Relaxed crystal structures

NaAsS2 (P21/c), relaxed in r2SCAN:
{"group": "P2_1/c", "cell": {"a": 5.793, "b": 5.606, "c": 11.704, "beta": 92.32}, "sites": [["Na", "4e", 0.2506, 0.7548, 0.5013], ["As", "4e", 0.2053, 0.2699, 0.2819], ["S", "4e", 0.1855, 0.6859, 0.2484], ["S", "4e", 0.2482, 0.2551, 0.4674]]}

NaAsS2 (Cc), relaxed in r2SCAN:
{"group": "Cc", "cell": {"a": 12.654, "b": 5.782, "c": 5.644, "beta": 112.93}, "sites": [["Na", "4a", 0.229, 0.2628, 0.667], ["As", "4a", 0.0166, 0.212, 0.0003], ["S", "4a", 0.9784, 0.1739, 0.3724], ["S", "4a", 0.203, 0.2353, 0.1444]]}

NaLiAs2S4 (Pc), relaxed in r2SCAN:
{"group": "Pc", "cell": {"a": 12.298, "b": 5.623, "c": 5.511, "beta": 113.1}, "sites": [["Na", "2a", 0.238, 0.2627, 0.667], ["Li", "2a", 0.7386, 0.778, 0.6588], ["As", "2a", 0.0152, 0.2157, 0.9856], ["As", "2a", 0.5301, 0.7139, -0.014], ["S", "2a", 0.9735, 0.1839, 0.3633], ["S", "2a", 0.2078, 0.2348, 0.1409], ["S", "2a", 0.4971, 0.6878, 0.3779], ["S", "2a", 0.7214, 0.7419, 0.129]]}

Na2As2SeS3 (P1), relaxed in r2SCAN:
{"group": "P1", "cell": {"a": 7.037, "b": 5.699, "c": 5.799, "alpha": 89.5, "beta": 114.32, "gamma": 69.64}, "sites": [["Na", "1a", 0.2066, 0.7712, 0.1287], ["Na", "1a", 0.229, 0.263, 0.667], ["As", "1a", 0.7985, 0.426, 0.9725], ["As", "1a", 0.8023, 0.9402, 0.4027], ["Se", "1a", 0.7128, 0.5543, 0.3371], ["S", "1a", 0.1657, 0.2887, 0.1371], ["S", "1a", 0.1697, 0.7895, 0.6088], ["S", "1a", 0.7241, 0.0558, 0.9757]]}

Na2As2SeS3 (P1), relaxed in r2SCAN:
{"group": "P1", "cell": {"a": 7.038, "b": 8.125, "c": 8.12, "alpha": 90.77, "beta": 122.56, "gamma": 87.32}, "sites": [["Na", "1a", 0.458, 0.3495, 0.3155], ["Na", "1a", 0.4782, 0.8477, 0.8253], ["Na", "1a", 0.4738, 0.8355, 0.3356], ["Na", "1a", 0.461, 0.3355, 0.8309], ["As", "1a", 0.0526, 0.0902, 0.9023], ["As", "1a", 0.0497, 0.1259, 0.3734], ["As", "1a", 0.0479, 0.6035, 0.4127], ["As", "1a", 0.051, 0.6368, 0.8722], ["Se", "1a", 0.9607, 0.2921, 0.0849], ["Se", "1a", 0.9604, 0.3546, 0.5306], ["S", "1a", 0.9755, 0.7881, 0.5977], ["S", "1a", 0.9756, 0.8579, 0.0194], ["S", "1a", 0.4196, 0.0847, 0.0604], ["S", "1a", 0.4165, 0.1001, 0.5454], ["S", "1a", 0.4143, 0.588, 0.5607], ["S", "1a", 0.4177, 0.6021, 0.0462]]}

Na2As2SeS3 (P1), relaxed in r2SCAN:
{"group": "P1", "cell": {"a": 7.064, "b": 5.716, "c": 5.899, "alpha": 90.01, "beta": 115.88, "gamma": 69.55}, "sites": [["Na", "1a", 0.2066, 0.7712, 0.1287], ["Na", "1a", 0.204, 0.2704, 0.6578], ["As", "1a", 0.7731, 0.4345, 0.9664], ["As", "1a", 0.7835, 0.9325, 0.3853], ["S", "1a", 0.7045, 0.5643, 0.3065], ["Se", "1a", 0.1698, 0.2868, 0.1422], ["S", "1a", 0.1528, 0.7927, 0.6008], ["S", "1a", 0.7034, 0.065, 0.9659]]}

NaAsS2 (P21), relaxed in r2SCAN:
{"group": "P2_1", "cell": {"a": 5.792, "b": 5.605, "c": 5.847, "beta": 92.2}, "sites": [["Na", "2a", 0.2505, 0.755, 0.5035], ["As", "2a", 0.2056, 0.2734, 0.0619], ["S", "2a", 0.1852, 0.6896, 0.9981], ["S", "2a", 0.2485, 0.2569, 0.4332]]}

KNaSb2S4 (P1), relaxed in r2SCAN:
{"group": "P1", "cell": {"a": 7.484, "b": 8.522, "c": 8.592, "alpha": 91.4, "beta": 124.14, "gamma": 88.35}, "sites": [["K", "1a", 0.487, 0.363, 0.346], ["K", "1a", 0.4876, 0.8622, 0.3484], ["Na", "1a", 0.4718, 0.8656, 0.838], ["Na", "1a", 0.4708, 0.3574, 0.8442], ["Sb", "1a", 0.0251, 0.1132, 0.8948], ["Sb", "1a", 0.058, 0.6143, 0.4141], ["Sb", "1a", 0.0371, 0.1423, 0.3786], ["Sb", "1a", 0.0448, 0.6399, 0.8697], ["S", "1a", 0.9705, 0.2977, 0.1037], ["S", "1a", 0.9925, 0.8044, 0.609], ["S", "1a", 0.9915, 0.3768, 0.5405], ["S", "1a", 0.9704, 0.8704, 0.0221], ["S", "1a", 0.4027, 0.1105, 0.043], ["S", "1a", 0.4381, 0.6102, 0.5971], ["S", "1a", 0.4159, 0.1164, 0.5764], ["S", "1a", 0.4246, 0.6169, 0.0486]]}

KNaSb2S4 (P1), relaxed in r2SCAN:
{"group": "P1", "cell": {"a": 8.627, "b": 8.715, "c": 8.467, "alpha": 59.91, "beta": 61.41, "gamma": 59.23}, "sites": [["K", "1a", 0.504, 0.999, 0.251], ["K", "1a", 0.5039, 0.9967, 0.7537], ["Na", "1a", 0.0076, 0.4959, 0.7489], ["Na", "1a", -0.0005, 0.4997, 0.2528], ["Sb", "1a", 0.0396, -0.0006, 0.2289], ["Sb", "1a", 0.564, 0.4924, 0.719], ["Sb", "1a", 0.4634, 0.4913, 0.297], ["Sb", "1a", 0.9845, 0.9728, 0.7976], ["S", "1a", 0.2485, 0.7437, 0.4468], ["S", "1a", 0.7697, 0.2366, 0.9349], ["S", "1a", 0.1873, 0.8069, 0.0162], ["S", "1a", 0.6933, 0.3206, 0.4936], ["S", "1a", 0.1909, 0.2237, 0.046], ["S", "1a", 0.7407, 0.6932, 0.5386], ["S", "1a", 0.2747, 0.3029, 0.4633], ["S", "1a", 0.8146, 0.7666, 0.9617]]}
